Relaxed structures from a DFT study of Ca on Zn's site at the I1 stacking fault on (0001) in ZnO (P63mc)

They can include metastable forms and reference structures, such as a clean host or a free molecule. Learned potentials proposed many of the starting structures, and made any amorphous part.

A guest at one site (CaO108Zn107), relaxed in r2SCAN:
216
Lattice="9.7068 -5.6042 0 0 11.2085 0 -1.6178 0.934 23.4646" pbc="T T T"
Zn 1.618 2.801 -0.001
O 4.853 -2.802 1.963
O 8.093 -2.806 1.973
O -0.001 0.005 1.972
O 3.236 0.006 1.971
O 6.471 -0.001 1.959
O 1.617 2.802 1.975
O 4.848 2.798 1.971
O 8.088 2.802 1.963
O 0.005 5.602 1.973
O 3.23 5.601 1.972
O 6.47 5.603 1.96
O 1.617 8.407 1.96
Zn 4.855 -0.934 2.587
Zn 8.087 -0.934 2.586
Zn 0.004 1.87 2.613
Zn 3.231 1.87 2.612
Zn 6.472 1.865 2.587
Zn 1.618 4.664 2.613
Zn 4.854 4.67 2.586
Zn 8.086 4.67 2.587
Zn 0.001 7.474 2.588
Zn 3.234 7.474 2.587
Zn 6.469 7.47 2.588
Zn 1.617 10.273 2.586
O 4.858 -0.935 4.561
O 8.084 -0.932 4.559
O 0.008 1.873 4.594
O 3.227 1.873 4.594
O 6.474 1.864 4.561
O 1.617 4.66 4.594
O 4.858 4.672 4.559
O 8.084 4.669 4.561
O 0.001 7.477 4.562
O 3.233 7.477 4.561
O 6.468 7.468 4.562
O 1.618 10.269 4.559
Zn 4.853 -2.802 5.191
Zn 8.079 -2.797 5.183
Zn 3.236 -0.012 5.183
Zn 6.47 0 5.2
Zn 4.863 2.807 5.183
Zn 8.089 2.802 5.191
Zn -0.01 5.61 5.183
Zn 3.245 5.61 5.183
Zn 6.471 5.604 5.2
Zn 1.618 8.405 5.2
Zn -0.001 11.197 5.183
Zn 1.618 2.802 5.257
O 4.853 -2.802 7.163
O 8.064 -2.791 7.155
O 3.237 -0.028 7.155
O 6.469 0.001 7.175
O 4.878 2.813 7.155
O 8.088 2.802 7.163
O -0.023 5.619 7.155
O 3.258 5.619 7.155
O 6.473 5.605 7.175
O 1.617 8.404 7.175
O -0.003 11.181 7.155
O 1.617 2.802 7.264
Zn 4.859 -0.942 7.805
Zn 8.086 -0.933 7.807
Zn -0.055 1.836 7.766
Zn 3.289 1.836 7.766
Zn 6.48 1.867 7.805
Zn 1.617 4.732 7.766
Zn 4.855 4.671 7.807
Zn 8.083 4.662 7.805
Zn -0.004 7.481 7.805
Zn 3.239 7.481 7.805
Zn 6.461 7.471 7.805
Zn 1.617 10.272 7.807
O -0.191 1.758 9.719
O 3.426 1.758 9.719
O 1.617 4.89 9.719
O 4.893 -0.963 9.78
O 1.618 -0.916 9.789
O 8.105 -0.944 9.789
O 6.516 1.848 9.78
O 8.049 4.641 9.78
O 4.837 4.661 9.789
O -0.006 7.521 9.78
O 3.241 7.521 9.78
O 6.426 7.452 9.78
Zn 4.853 -2.802 10.441
Zn 8.022 -2.813 10.418
Zn 3.278 -0.052 10.418
Zn 6.483 -0.008 10.418
Ca 1.617 2.802 10.359
Zn 4.919 2.791 10.418
Zn 8.089 2.802 10.441
Zn 6.458 5.597 10.418
Zn -0.024 5.667 10.418
Zn 3.259 5.667 10.418
Zn 1.617 8.42 10.418
Zn -0.043 11.156 10.418
O 4.853 -2.803 12.42
O 8.086 -2.797 12.405
O 3.232 -0.005 12.405
O 6.467 0.002 12.404
O 4.855 2.807 12.405
O 8.089 2.802 12.42
O -0.006 5.603 12.405
O 3.241 5.603 12.405
O 6.474 5.606 12.404
O 1.617 8.402 12.404
O 0.003 11.203 12.405
O 1.618 2.802 12.577
Zn 8.093 -4.668 13.034
Zn 6.469 -1.863 13.043
Zn 4.848 0.936 13.034
Zn 8.084 0.932 13.043
Zn 6.472 3.741 13.044
Zn 1.617 6.532 13.034
Zn 4.858 6.537 13.043
Zn 0.003 9.336 13.043
Zn 3.232 9.336 13.044
Zn 1.617 0.911 13.083
Zn -0.02 3.747 13.082
Zn 3.254 3.747 13.083
O 8.089 -4.671 15.013
O 6.469 -1.868 15.019
O 4.853 0.934 15.013
O 8.087 0.934 15.019
O 6.472 3.737 15.019
O 1.617 6.538 15.013
O 4.855 6.539 15.019
O 0 9.338 15.019
O 3.235 9.338 15.019
O 1.617 0.917 15.053
O -0.015 3.744 15.053
O 3.25 3.744 15.053
Zn 4.853 -2.803 15.647
Zn 6.47 0 15.646
Zn 1.617 2.802 15.634
Zn 8.089 2.802 15.647
Zn 6.471 5.604 15.647
Zn 1.617 8.405 15.647
Zn 8.079 -2.808 15.658
Zn 3.244 -0.006 15.659
Zn 4.862 2.796 15.659
Zn -0.001 5.614 15.658
Zn 3.236 5.615 15.658
Zn -0.01 11.202 15.658
O 4.853 -2.803 17.623
O 8.085 -2.805 17.632
O 3.239 -0.003 17.633
O 6.471 0 17.622
O 1.617 2.802 17.619
O 4.857 2.799 17.633
O 8.089 2.802 17.623
O 0 5.608 17.632
O 3.235 5.609 17.632
O 6.471 5.604 17.623
O 1.617 8.406 17.623
O -0.004 11.206 17.632
Zn 1.617 0.936 18.246
Zn 0.001 3.735 18.246
Zn 3.233 3.735 18.246
Zn 6.469 -1.867 18.254
Zn 4.856 0.932 18.259
Zn 8.086 0.935 18.254
Zn 6.473 3.737 18.254
Zn 1.617 6.54 18.258
Zn 4.855 6.539 18.255
Zn 8.087 6.537 18.258
Zn 0 9.337 18.255
Zn 3.235 9.337 18.254
O 8.088 -4.67 20.232
O 6.471 -1.868 20.229
O 1.617 0.934 20.224
O 4.854 0.933 20.233
O 8.088 0.933 20.229
O -0.001 3.736 20.224
O 3.234 3.736 20.224
O 6.472 3.736 20.229
O 1.617 6.538 20.232
O 4.853 6.538 20.23
O 0 9.34 20.23
O 3.235 9.339 20.229
Zn 4.854 -2.802 20.855
Zn 8.09 -2.801 20.855
Zn 0.001 0.001 20.854
Zn 3.233 0 20.852
Zn 6.472 -0.001 20.859
Zn 1.616 2.802 20.852
Zn 4.851 2.804 20.852
Zn 8.088 2.8 20.855
Zn -0.001 5.602 20.855
Zn 3.235 5.602 20.854
Zn 6.471 5.604 20.856
Zn 1.617 8.405 20.856
O 4.855 -2.801 22.83
O 8.091 -2.801 22.831
O 0 0.002 22.831
O 3.232 0.001 22.828
O 6.473 -0.002 22.834
O 1.615 2.803 22.829
O 4.851 2.804 22.828
O 8.088 2.799 22.83
O -0.001 5.601 22.831
O 3.233 5.602 22.831
O 6.473 5.605 22.831
O 1.618 8.404 22.831
Zn 4.852 0.934 23.448
Zn 3.235 -1.868 23.452
Zn 6.474 -1.87 23.461
Zn -1.618 0.937 23.459
Zn 1.617 0.937 23.459
Zn 3.232 3.734 23.459
Zn 6.47 3.735 23.452
Zn -1.615 6.536 23.461
Zn 1.615 6.536 23.459
Zn 4.852 6.538 23.45
Zn -0.001 9.341 23.45

A guest at one site (CaO108Zn107), relaxed in r2SCAN:
216
Lattice="9.7068 -5.6042 0 0 11.2085 0 -1.6178 0.934 23.4646" pbc="T T T"
Zn 8.089 -2.802 -0.001
Zn 8.09 2.803 0
Zn 0.001 5.604 -0.002
Zn 3.235 5.603 0
Zn 6.472 5.604 -0.002
O 4.854 -2.801 1.97
O 8.09 -2.803 1.973
O 0 -0.001 1.972
O 3.236 0 1.97
O 6.471 -0.001 1.97
O 1.618 2.802 1.972
O 4.852 2.801 1.968
O 8.089 2.803 1.974
O 0.001 5.604 1.973
O 3.235 5.604 1.974
O 6.472 5.603 1.973
O 1.618 8.408 1.968
Zn 6.471 -3.736 2.596
Zn 1.618 -0.934 2.598
Zn 4.853 -0.934 2.598
Zn 8.089 -0.934 2.596
Zn 0.001 1.867 2.599
Zn 3.236 1.867 2.598
Zn 6.469 1.867 2.594
Zn 1.618 4.669 2.601
Zn 4.853 4.668 2.596
Zn 8.09 4.671 2.601
Zn 0.002 7.473 2.596
Zn 3.235 7.474 2.594
O 6.474 -3.736 4.57
O 1.618 -0.934 4.574
O 4.854 -0.934 4.574
O 8.09 -0.936 4.57
O 0.001 1.868 4.575
O 3.236 1.868 4.574
O 6.469 1.868 4.568
O 1.618 4.671 4.577
O 4.852 4.668 4.57
O 8.089 4.67 4.577
O 0.002 7.474 4.57
O 3.235 7.475 4.569
Zn 8.089 -2.802 5.201
Zn 0.001 0 5.201
Zn 3.236 0 5.2
Zn 6.475 0.001 5.195
Zn 1.618 2.802 5.201
Zn 4.854 2.802 5.202
Zn 8.088 2.798 5.195
Zn -0.003 5.607 5.195
Zn 3.239 5.608 5.195
Zn 6.467 5.605 5.195
Zn 1.618 8.406 5.202
Zn 4.855 8.403 5.195
O 8.09 -2.803 7.178
O 3.239 -0.002 7.178
O 6.482 0.001 7.169
O 1.618 2.805 7.178
O 4.852 2.801 7.178
O 8.084 2.792 7.169
O -0.006 5.613 7.169
O 3.242 5.613 7.169
O 6.46 5.605 7.169
O 1.618 8.408 7.178
O 4.858 8.396 7.169
O -0.002 11.207 7.178
Zn 1.618 -0.934 7.804
Zn 4.867 -0.942 7.776
Zn 8.094 -0.936 7.808
Zn 0 1.868 7.804
Zn 3.236 1.868 7.804
Zn 6.468 1.864 7.808
Zn 1.618 4.685 7.776
Zn 4.848 4.668 7.808
Zn 8.076 4.662 7.776
Zn -0.001 7.477 7.808
Zn 3.237 7.477 7.808
Zn 6.475 7.468 7.808
O 4.893 -0.957 9.744
O 8.05 4.647 9.744
O 1.618 4.716 9.744
O 1.618 -0.923 9.783
O 8.108 -0.942 9.785
O 0.01 1.862 9.783
O 3.226 1.862 9.783
O 6.455 1.855 9.785
O 4.835 4.662 9.785
O -0.002 7.493 9.785
O 3.238 7.493 9.785
O 6.488 7.46 9.785
Zn 4.872 -2.808 10.411
Zn 8.101 -2.809 10.423
Zn 3.281 -0.026 10.364
Zn 6.485 -0.014 10.411
Zn 4.842 2.795 10.423
Zn 8.071 2.797 10.411
Zn 1.618 2.854 10.363
Zn 0.005 5.623 10.411
Zn 3.231 5.623 10.411
Zn 6.458 5.591 10.411
Zn 1.618 8.42 10.423
Zn -0.045 11.182 10.363
O 3.408 -0.1 12.322
O 1.618 3 12.321
O -0.172 11.109 12.321
O 4.896 -2.828 12.392
O 8.11 -2.814 12.411
O 6.515 -0.024 12.392
O 4.833 2.79 12.411
O 8.047 2.776 12.392
O 6.428 5.58 12.391
O -0.001 5.653 12.391
O 3.237 5.653 12.392
O 1.618 8.43 12.411
Zn 6.49 -1.879 13.035
Ca 1.618 0.934 13.027
Zn 4.914 0.913 13.024
Zn 8.089 0.934 13.046
Zn 6.453 3.725 13.035
Zn -0.012 3.798 13.024
Zn 3.248 3.799 13.024
Zn 4.854 6.538 13.046
Zn 8.029 6.518 13.024
Zn 1.618 6.559 13.035
Zn -0.048 9.298 13.024
Zn 3.284 9.298 13.024
O 3.24 -1.865 15.009
O 6.476 -1.871 15.015
O 4.853 0.928 15.009
O 8.089 0.934 15.022
O 0.005 3.738 15.009
O 3.23 3.738 15.009
O 6.467 3.733 15.015
O 1.618 6.543 15.015
O 4.853 6.538 15.022
O 8.09 6.532 15.009
O -0.005 9.343 15.009
O 1.618 0.934 15.226
Zn 4.857 -2.802 15.647
Zn 8.096 -2.806 15.638
Zn 6.473 -0.004 15.647
Zn 4.846 2.798 15.639
Zn 8.085 2.802 15.647
Zn 0.002 5.607 15.647
Zn 3.233 5.607 15.647
Zn 6.47 5.6 15.647
Zn 1.618 8.414 15.639
Zn 3.262 -0.016 15.703
Zn 1.618 2.832 15.703
Zn -0.026 11.193 15.703
O 4.855 -2.804 17.622
O 8.09 -2.803 17.618
O 6.473 0 17.623
O 4.853 2.802 17.618
O 8.088 2.801 17.622
O 0 5.606 17.622
O 3.236 5.606 17.622
O 6.47 5.604 17.622
O 1.618 8.407 17.618
O 3.253 -0.01 17.671
O 1.618 2.822 17.671
O -0.017 11.198 17.671
Zn 6.472 -1.868 18.25
Zn 1.618 0.934 18.241
Zn 6.471 3.736 18.25
Zn 1.618 6.538 18.25
Zn 8.077 -4.664 18.268
Zn 4.866 0.941 18.268
Zn 8.089 0.934 18.251
Zn -0.012 3.743 18.268
Zn 3.248 3.743 18.268
Zn 4.854 6.538 18.251
Zn 0 9.326 18.268
Zn 3.236 9.326 18.268
O 8.084 -4.667 20.241
O 6.471 -1.868 20.226
O 1.618 0.934 20.228
O 4.859 0.937 20.241
O 8.089 0.934 20.227
O -0.005 3.739 20.241
O 3.24 3.739 20.241
O 6.471 3.736 20.226
O 1.618 6.538 20.226
O 4.853 6.538 20.227
O 0 9.335 20.241
O 3.236 9.334 20.241
Zn 4.857 -2.804 20.86
Zn 8.086 -2.801 20.866
Zn 0.001 0.001 20.852
Zn 3.234 0.001 20.852
Zn 6.475 -0.003 20.86
Zn 1.617 2.8 20.852
Zn 4.857 2.804 20.865
Zn 8.085 2.8 20.86
Zn 0 5.608 20.86
Zn 3.235 5.608 20.86
Zn 6.468 5.602 20.86
Zn 1.618 8.402 20.865
O 4.855 -2.803 22.835
O 8.089 -2.802 22.839
O 0 0.001 22.831
O 3.236 0 22.83
O 6.473 -0.001 22.835
O 1.617 2.802 22.831
O 4.855 2.803 22.839
O 8.087 2.801 22.835
O 0 5.605 22.835
O 3.235 5.606 22.835
O 6.471 5.603 22.835
O 1.618 8.405 22.839
Zn 3.237 -1.867 23.458
Zn -1.617 0.933 23.461
Zn 1.618 0.934 23.457
Zn 4.853 0.932 23.458
Zn 0.002 3.736 23.461
Zn 3.234 3.736 23.457
Zn -0.001 9.342 23.457

A guest at one site (CaO108Zn107), relaxed in r2SCAN:
216
Lattice="9.7068 -5.6042 0 0 11.2085 0 -1.6178 0.934 23.4646" pbc="T T T"
Zn 3.236 0.005 0.005
Zn 1.622 2.8 0.005
Zn 4.849 2.799 0.005
O 8.086 -2.798 1.955
O 3.236 0.009 1.986
O 6.476 -0.003 1.951
O 1.626 2.797 1.987
O 4.845 2.797 1.986
O 8.092 2.806 1.955
O -0.006 5.605 1.955
O 3.236 5.61 1.952
O 6.477 5.605 1.955
O 1.62 8.401 1.955
O 4.851 8.401 1.955
O -0.005 11.206 1.952
Zn 6.471 -3.736 2.584
Zn 4.863 -0.94 2.576
Zn 8.089 -0.934 2.594
Zn -0.011 1.863 2.576
Zn 3.236 1.868 2.648
Zn 6.482 1.862 2.576
Zn 1.617 4.682 2.576
Zn 4.854 4.682 2.575
Zn 8.089 4.67 2.594
Zn 0 7.472 2.584
Zn 3.236 7.472 2.594
Zn 1.608 10.268 2.575
O 4.877 -0.95 4.548
O -0.025 1.856 4.548
O 6.497 1.856 4.548
O 1.616 4.698 4.548
O 4.856 4.698 4.548
O 1.595 10.259 4.548
O 6.471 -3.736 4.556
O 8.089 -0.934 4.569
O 8.089 4.67 4.569
O 0 7.472 4.556
O 3.236 7.473 4.57
O 3.236 1.868 4.654
Zn 8.079 -2.801 5.197
Zn 3.236 -0.063 5.156
Zn -0.001 -0.001 5.204
Zn 6.472 0 5.204
Zn 1.564 2.833 5.155
Zn 4.908 2.833 5.155
Zn 8.099 2.803 5.197
Zn -0.006 5.612 5.197
Zn 3.236 5.605 5.204
Zn 6.477 5.612 5.197
Zn 1.614 8.397 5.197
Zn 4.857 8.397 5.197
O 3.236 -0.22 7.107
O 1.428 2.912 7.107
O 5.044 2.912 7.107
O 8.043 -2.781 7.172
O 0.021 0.012 7.186
O 6.451 0.012 7.187
O 8.135 2.823 7.172
O -0.042 5.633 7.172
O 3.236 5.581 7.186
O 6.513 5.633 7.172
O 1.613 8.356 7.172
O 4.858 8.356 7.172
Ca 3.236 1.868 7.744
Zn 6.471 -3.736 7.832
Zn 4.871 -0.999 7.811
Zn 8.074 -0.925 7.81
Zn -0.065 1.885 7.81
Zn 6.537 1.885 7.811
Zn 1.57 4.718 7.811
Zn 4.901 4.718 7.811
Zn 8.104 4.679 7.81
Zn 0 7.472 7.832
Zn 3.236 7.455 7.81
Zn 1.6 10.209 7.811
O 6.471 -3.736 9.807
O 4.85 -0.938 9.793
O 8.084 -0.931 9.79
O -0.002 1.874 9.792
O 6.473 1.874 9.793
O 1.612 4.669 9.792
O 4.859 4.669 9.792
O 8.094 4.673 9.79
O 0 7.472 9.807
O 3.236 7.467 9.79
O 1.622 10.27 9.792
O 3.236 1.868 9.953
Zn 8.087 -2.796 10.43
Zn 0.006 0.003 10.42
Zn 6.465 0.003 10.42
Zn 8.091 2.809 10.431
Zn -0.006 5.603 10.43
Zn 3.236 5.597 10.42
Zn 6.478 5.602 10.431
Zn 1.623 8.402 10.431
Zn 4.849 8.402 10.431
Zn 3.236 -0.019 10.471
Zn 1.602 2.811 10.471
Zn 4.87 2.812 10.471
O 8.085 -2.798 12.411
O 0.004 0.002 12.404
O 3.236 -0.017 12.448
O 6.467 0.002 12.404
O 1.603 2.81 12.447
O 4.868 2.81 12.448
O 8.093 2.806 12.411
O -0.005 5.606 12.411
O 3.236 5.6 12.404
O 6.477 5.606 12.411
O 1.619 8.401 12.411
O 4.852 8.401 12.411
Zn 8.094 -4.667 13.037
Zn 6.466 -1.865 13.037
Zn 1.619 0.935 13.048
Zn 4.853 0.934 13.048
Zn 8.084 0.937 13.037
Zn 3.236 3.735 13.048
Zn 1.618 6.532 13.037
Zn 4.854 6.532 13.037
Zn 0.006 9.343 13.037
Zn -0.015 3.745 13.056
Zn 6.486 3.745 13.057
Zn 3.236 9.323 13.057
O 8.09 -4.669 15.014
O 6.47 -1.868 15.014
O 1.617 0.933 15.024
O 4.855 0.933 15.025
O 8.088 0.935 15.014
O -0.005 3.739 15.029
O 3.235 3.737 15.024
O 6.476 3.739 15.03
O 1.617 6.537 15.014
O 4.854 6.536 15.014
O 0.002 9.341 15.014
O 3.235 9.334 15.03
Zn 8.085 -2.803 15.647
Zn 3.235 -0.002 15.645
Zn 6.472 -0.001 15.647
Zn 1.616 2.803 15.645
Zn 4.854 2.803 15.645
Zn 8.093 2.801 15.646
Zn -0.001 5.608 15.647
Zn 3.235 5.605 15.646
Zn 6.473 5.609 15.648
Zn 1.615 8.403 15.648
Zn 4.856 8.403 15.646
Zn -0.001 11.208 15.646
O 4.855 -2.803 17.622
O 8.089 -2.803 17.622
O 0 0 17.621
O 3.235 0 17.622
O 6.472 0 17.623
O 1.617 2.802 17.622
O 4.853 2.803 17.622
O 8.091 2.802 17.622
O 0 5.605 17.622
O 3.235 5.605 17.621
O 6.472 5.606 17.623
O 1.617 8.404 17.623
Zn 3.236 -1.868 18.244
Zn 6.472 -1.869 18.248
Zn 1.618 0.935 18.248
Zn 4.852 0.935 18.247
Zn 8.09 0.934 18.248
Zn 0 3.736 18.248
Zn 3.235 3.736 18.248
Zn 6.471 3.736 18.244
Zn 4.852 6.537 18.248
Zn 0 9.342 18.248
Zn 8.091 -4.669 18.251
Zn 1.618 6.536 18.251
O 8.091 -4.669 20.226
O 3.236 -1.866 20.221
O 6.473 -1.87 20.223
O 1.618 0.936 20.224
O 4.851 0.935 20.224
O 8.091 0.933 20.223
O 0.001 3.735 20.224
O 3.234 3.735 20.224
O 6.469 3.735 20.221
O 1.618 6.536 20.226
O 4.851 6.537 20.223
O 0 9.343 20.223
Zn 4.853 -2.802 20.845
Zn 6.471 0 20.843
Zn 8.089 2.802 20.845
Zn 6.471 5.604 20.842
Zn 1.618 8.407 20.842
Zn 8.092 -2.8 20.853
Zn 0.003 0.002 20.854
Zn 3.233 0.001 20.851
Zn 1.618 2.802 20.856
Zn 4.851 2.803 20.851
Zn 0 5.601 20.853
Zn 3.236 5.601 20.854
O 4.853 -2.802 22.82
O 8.094 -2.798 22.83
O 0.006 0.002 22.83
O 3.23 0.002 22.828
O 6.471 0 22.817
O 1.618 2.802 22.833
O 4.849 2.806 22.828
O 8.089 2.802 22.82
O -0.001 5.599 22.83
O 3.237 5.598 22.83
O 6.472 5.604 22.817
O 1.618 8.406 22.817
Zn 6.47 -1.866 23.445
Zn 4.855 0.933 23.442
Zn 8.086 0.934 23.445
Zn 6.472 3.738 23.445
Zn 1.618 6.54 23.443
Zn 4.856 6.538 23.445
Zn 8.088 6.537 23.443
Zn 0.001 9.338 23.445
Zn 3.234 9.338 23.445

A guest at one site (CaO108Zn107), relaxed in r2SCAN:
216
Lattice="9.7068 -5.6042 0 0 11.2085 0 -1.6178 0.934 23.4646" pbc="T T T"
Zn 8.087 -2.801 0.002
Zn 6.474 -0.002 0.007
Zn 9.705 0.001 0.002
Zn 8.092 2.803 0.002
Zn 3.236 5.606 0.006
Zn 6.474 5.605 0.003
Zn 9.705 5.603 0.006
Zn 1.618 8.403 0.003
Zn 4.854 8.403 0.002
O 8.089 -2.802 1.977
O 0 0 1.98
O 3.236 0 1.972
O 6.473 -0.001 1.981
O 1.618 2.802 1.973
O 4.853 2.802 1.972
O 8.09 2.803 1.978
O 0 5.604 1.977
O 3.235 5.604 1.98
O 6.472 5.604 1.978
O 1.618 8.405 1.978
O 4.854 8.405 1.978
Zn 6.473 -3.736 2.604
Zn 1.62 -0.933 2.602
Zn 4.852 -0.934 2.6
Zn 8.091 -0.935 2.607
Zn 0.001 1.869 2.603
Zn 3.236 1.868 2.6
Zn 6.47 1.869 2.6
Zn 1.617 4.668 2.603
Zn 4.853 4.668 2.602
Zn 8.09 4.67 2.605
Zn 0 7.471 2.604
Zn 3.236 7.471 2.605
O 6.474 -3.735 4.579
O 1.619 -0.932 4.578
O 4.852 -0.933 4.576
O 8.092 -0.936 4.582
O 0.002 1.869 4.579
O 3.235 1.868 4.577
O 6.47 1.869 4.576
O 1.618 4.669 4.579
O 4.852 4.668 4.578
O 8.091 4.671 4.58
O 0.001 7.47 4.579
O 3.236 7.47 4.58
Zn 4.854 -2.802 5.2
Zn 8.092 -2.804 5.209
Zn 0.001 0.002 5.208
Zn 3.236 0.002 5.207
Zn 6.472 0 5.198
Zn 1.619 2.801 5.207
Zn 4.852 2.801 5.207
Zn 8.089 2.801 5.2
Zn 0.003 5.603 5.209
Zn 3.235 5.602 5.207
Zn 6.47 5.603 5.2
Zn 1.618 8.408 5.2
O 4.854 -2.802 7.174
O 8.093 -2.805 7.185
O 0 0.004 7.184
O 3.237 0.004 7.184
O 6.474 -0.002 7.173
O 1.618 2.802 7.183
O 4.85 2.799 7.184
O 8.089 2.802 7.174
O 0.004 5.602 7.185
O 3.232 5.602 7.184
O 6.468 5.602 7.174
O 1.618 8.41 7.174
Zn 1.618 -0.934 7.805
Zn 4.857 -0.934 7.799
Zn 8.089 -0.934 7.805
Zn 0.005 1.87 7.819
Zn 3.232 1.87 7.819
Zn 6.473 1.865 7.799
Zn 1.618 4.664 7.819
Zn 4.853 4.669 7.805
Zn 8.086 4.67 7.799
Zn 0.002 7.475 7.8
Zn 3.235 7.475 7.799
Zn 6.47 7.469 7.8
O 1.618 -0.933 9.781
O 4.862 -0.935 9.773
O 8.09 -0.935 9.78
O 0.01 1.873 9.798
O 3.227 1.873 9.798
O 6.477 1.862 9.773
O 1.618 4.659 9.798
O 4.853 4.669 9.78
O 8.082 4.669 9.773
O 0.003 7.48 9.773
O 3.233 7.48 9.773
O 6.467 7.466 9.773
Zn 4.854 -2.802 10.405
Zn 8.081 -2.807 10.397
Zn 3.244 -0.006 10.397
Zn 6.474 -0.001 10.415
Zn 4.863 2.798 10.397
Zn 8.089 2.802 10.405
Zn 0 5.614 10.397
Zn 3.237 5.614 10.397
Zn 6.47 5.603 10.415
Zn 1.619 8.409 10.415
Zn -0.007 11.203 10.397
Zn 1.619 2.802 10.464
O 4.854 -2.802 12.382
O 8.065 -2.813 12.374
O 3.257 -0.016 12.374
O 6.471 0 12.395
O 4.878 2.791 12.374
O 8.089 2.802 12.382
O -0.003 5.63 12.374
O 3.239 5.631 12.374
O 6.472 5.604 12.395
O 1.618 8.405 12.395
O -0.021 11.192 12.374
O 1.618 2.802 12.475
Zn 8.09 -4.67 13.028
Zn 6.462 -1.866 13.023
Zn 1.618 0.874 12.985
Zn 4.853 0.934 13.029
Zn 8.083 0.942 13.023
Zn 6.482 3.738 13.023
Zn -0.051 3.766 12.985
Zn 3.288 3.766 12.984
Zn 1.618 6.537 13.028
Zn 4.861 6.546 13.023
Zn -0.003 9.33 13.023
Zn 3.239 9.331 13.023
O 1.618 0.718 14.936
O -0.186 3.844 14.936
O 3.424 3.844 14.935
O 8.109 -4.659 15.011
O 6.426 -1.847 14.999
O 4.834 0.945 15.012
O 8.048 0.963 14.999
O 6.518 3.757 14.998
O 1.618 6.515 15.011
O 4.895 6.567 14.998
O -0.004 9.29 14.998
O 3.24 9.29 14.998
Zn 8.024 -2.786 15.635
Zn 3.254 -0.065 15.636
Zn 6.456 0.009 15.636
Ca 1.619 2.802 15.584
Zn 4.919 2.818 15.636
Zn 6.487 5.613 15.637
Zn -0.046 5.652 15.635
Zn 3.283 5.652 15.636
Zn 1.618 8.388 15.637
Zn -0.018 11.144 15.636
Zn 4.854 -2.802 15.657
Zn 8.09 2.802 15.658
O 4.853 -2.803 17.633
O 8.087 -2.798 17.618
O 3.233 -0.004 17.618
O 6.468 0.002 17.618
O 4.855 2.806 17.618
O 8.089 2.802 17.633
O -0.004 5.604 17.618
O 3.24 5.604 17.618
O 6.475 5.606 17.618
O 1.618 8.402 17.617
O 0.003 11.204 17.618
O 1.618 2.802 17.795
Zn 8.094 -4.668 18.247
Zn 4.849 0.936 18.247
Zn 1.618 6.532 18.247
Zn 6.47 -1.864 18.255
Zn 1.618 0.91 18.296
Zn 8.084 0.932 18.255
Zn -0.02 3.748 18.296
Zn 3.256 3.748 18.297
Zn 6.473 3.741 18.256
Zn 4.859 6.537 18.255
Zn 0.004 9.336 18.255
Zn 3.232 9.336 18.256
O 8.089 -4.671 20.226
O 6.47 -1.868 20.231
O 4.853 0.934 20.226
O 8.088 0.935 20.231
O 6.473 3.737 20.231
O 1.618 6.538 20.226
O 4.855 6.539 20.231
O 0 9.338 20.231
O 3.236 9.338 20.231
O 1.618 0.917 20.267
O -0.014 3.744 20.267
O 3.251 3.744 20.268
Zn 1.618 2.802 20.847
Zn 4.854 -2.803 20.859
Zn 8.079 -2.808 20.871
Zn 3.245 -0.006 20.872
Zn 6.471 0 20.859
Zn 4.864 2.796 20.872
Zn 8.089 2.802 20.859
Zn 0 5.615 20.871
Zn 3.236 5.615 20.872
Zn 6.472 5.604 20.859
Zn 1.618 8.405 20.86
Zn -0.009 11.202 20.871
O 4.854 -2.803 22.835
O 8.085 -2.805 22.845
O 3.24 -0.003 22.846
O 6.472 0 22.835
O 1.618 2.802 22.832
O 4.858 2.799 22.846
O 8.09 2.802 22.836
O 0 5.608 22.845
O 3.236 5.609 22.846
O 6.472 5.604 22.835
O 1.618 8.406 22.836
O -0.004 11.205 22.845
Zn 1.618 0.936 23.459
Zn 0.002 3.735 23.459
Zn 3.234 3.735 23.459
